Relaxed surfaces of LaZn3In (I4mm)

Miller indices refer to the conventional cell with roughly a = 4.3 Å, c = 11.3 Å. A slab's termination, or an adsorbate's site, needn't be the most stable one. Unless it was free, the lattice is the bulk crystal's, which may come from another functional.

A (103) slab (6 In, 6 La and 18 Zn atoms), relaxed in r2SCAN+rVV10 with the first 10 atoms held:
30
Lattice="4.4161 0 0 -2.2081 8.5171 0 0 0 30.9073" pbc="T T F"
Zn 0 3.422 13.372
In 0 0.743 13.57
La 0 6.708 13.925
Zn 2.208 4.18 14.309
Zn 2.208 1.705 14.76
Zn 2.208 8.505 16.148
In 2.208 5.826 16.346
La 0 3.274 16.701
Zn 2.208 0.745 17.085
Zn 0 6.787 17.536
In 0.001 7.77 8.035
Zn 2.208 1.99 8.123
Zn 0 2.935 8.544
La 2.21 5.365 8.625
Zn 0.002 0.427 9.067
Zn 0 6.886 10.648
In 0.002 4.21 10.833
La 2.209 1.711 11.268
Zn 2.208 7.725 11.398
Zn 2.21 5.229 12.011
Zn 2.205 5.041 18.919
In 2.206 2.297 19.263
La 2.207 8.292 19.405
Zn -0.003 6.044 19.905
Zn -0.002 3.615 19.97
Zn 2.205 1.252 21.861
Zn -0.003 2.411 22.099
La 2.205 4.712 22.082
In -0.003 7.099 22.369
Zn 2.205 8.499 22.595

A (103) slab (12 In, 12 La and 36 Zn atoms), relaxed in r2SCAN+rVV10 with the first 28 atoms held:
60
Lattice="8.7987 0 0 2.2165 8.5496 0 0 0 32.2952" pbc="T T F"
In 5.153 3.226 12.182
In 6.261 7.501 12.182
La 2.128 1.729 12.537
La 3.236 6.004 12.537
Zn 7.925 0.227 12.921
Zn 9.033 4.501 12.921
Zn 5.529 0.848 13.372
Zn 6.638 5.122 13.372
Zn 4.421 3.416 14.76
Zn 5.529 7.691 14.76
In 1.828 4.088 14.958
In 2.936 8.363 14.958
La 7.602 2.591 15.313
La 8.71 6.866 15.313
Zn 4.6 1.089 15.697
Zn 5.708 5.363 15.697
Zn 2.205 1.71 16.148
Zn 3.313 5.984 16.148
Zn 8.787 0.003 17.536
Zn 9.895 4.278 17.536
In 6.194 0.675 17.734
In 7.302 4.95 17.734
La 4.277 3.453 18.089
La 5.385 7.728 18.089
Zn 1.275 1.95 18.472
Zn 2.383 6.225 18.472
Zn 7.678 2.571 18.923
Zn 8.787 6.846 18.923
Zn 5.777 7.668 8.315
In 9.503 6.625 9.173
Zn 2.456 1.686 9.327
In 8.586 2.344 9.334
Zn 3.381 5.955 9.373
La 5.649 0.863 9.953
Zn 3.744 3.627 9.995
La 6.727 5.06 9.951
Zn 4.512 7.954 10.345
Zn 1.301 4.289 10.473
Zn 10.938 8.473 10.535
Zn 8.887 6.823 11.917
Zn 7.763 2.547 11.974
Zn 5.479 0.848 20.326
Zn 6.581 5.166 20.302
In 2.834 1.524 20.549
In 3.946 5.819 20.586
La 8.599 0.063 20.745
La 9.716 4.326 20.825
Zn 6.874 2.807 21.327
Zn 8.053 7.028 21.326
Zn 5.674 7.671 21.461
Zn 4.454 3.359 21.557
Zn 1.867 1.77 23.077
Zn 2.969 6.282 23.112
La 5.282 0.941 23.487
La 6.085 5.238 23.478
Zn 2.96 3.887 23.611
In 8.282 2.768 23.687
In 9.189 6.426 23.726
Zn 4.603 8.034 23.658
Zn 8.665 0.071 23.933

A (109) slab (9 In, 9 La and 27 Zn atoms), relaxed in r2SCAN+rVV10 with the first 18 atoms held:
45
Lattice="4.4161 0 0 -2.2081 20.5811 0 0 0 25.9932" pbc="T T F"
Zn 0 8.523 11.266
Zn 2.208 13.101 11.281
In 0 1.729 11.512
Zn 2.208 6.391 11.841
La 0 15.569 11.953
Zn 0 4.259 12.415
Zn 2.208 8.836 12.429
In 2.208 18.046 12.661
Zn 2.208 2.127 12.989
La 0 11.304 13.102
Zn 2.208 4.572 13.578
Zn 2.208 20.576 13.564
In 2.208 13.782 13.81
Zn 0 18.444 14.138
La 0 7.04 14.25
Zn 2.208 0.308 14.727
Zn 2.208 16.312 14.712
In 2.208 9.518 14.958
Zn 2.209 0.526 8.267
In -0.001 15.809 8.369
Zn 0.001 18.392 8.482
Zn 2.209 19.631 8.623
Zn 0.001 1.527 8.821
La 2.209 8.063 9.043
In 0.001 10.504 9.159
Zn 2.207 14.865 9.666
La 2.208 3.573 9.888
Zn 2.207 17.403 9.864
Zn 0 13.109 9.997
In 0 5.968 10.21
Zn 2.21 10.715 10.742
La 0 19.883 11.153
Zn 0 14.648 15.118
La 0 2.704 15.163
Zn 2.208 12.036 15.975
Zn 0 10.598 16.207
Zn 0 16.926 16.155
La 2.208 19.194 16.388
In 2.21 4.507 16.632
Zn 2.21 7.206 16.712
Zn 0 12.901 16.879
Zn 0.002 8.388 17.144
Zn 0.001 5.85 17.172
In 2.208 1.256 17.338
La 2.208 14.96 17.426
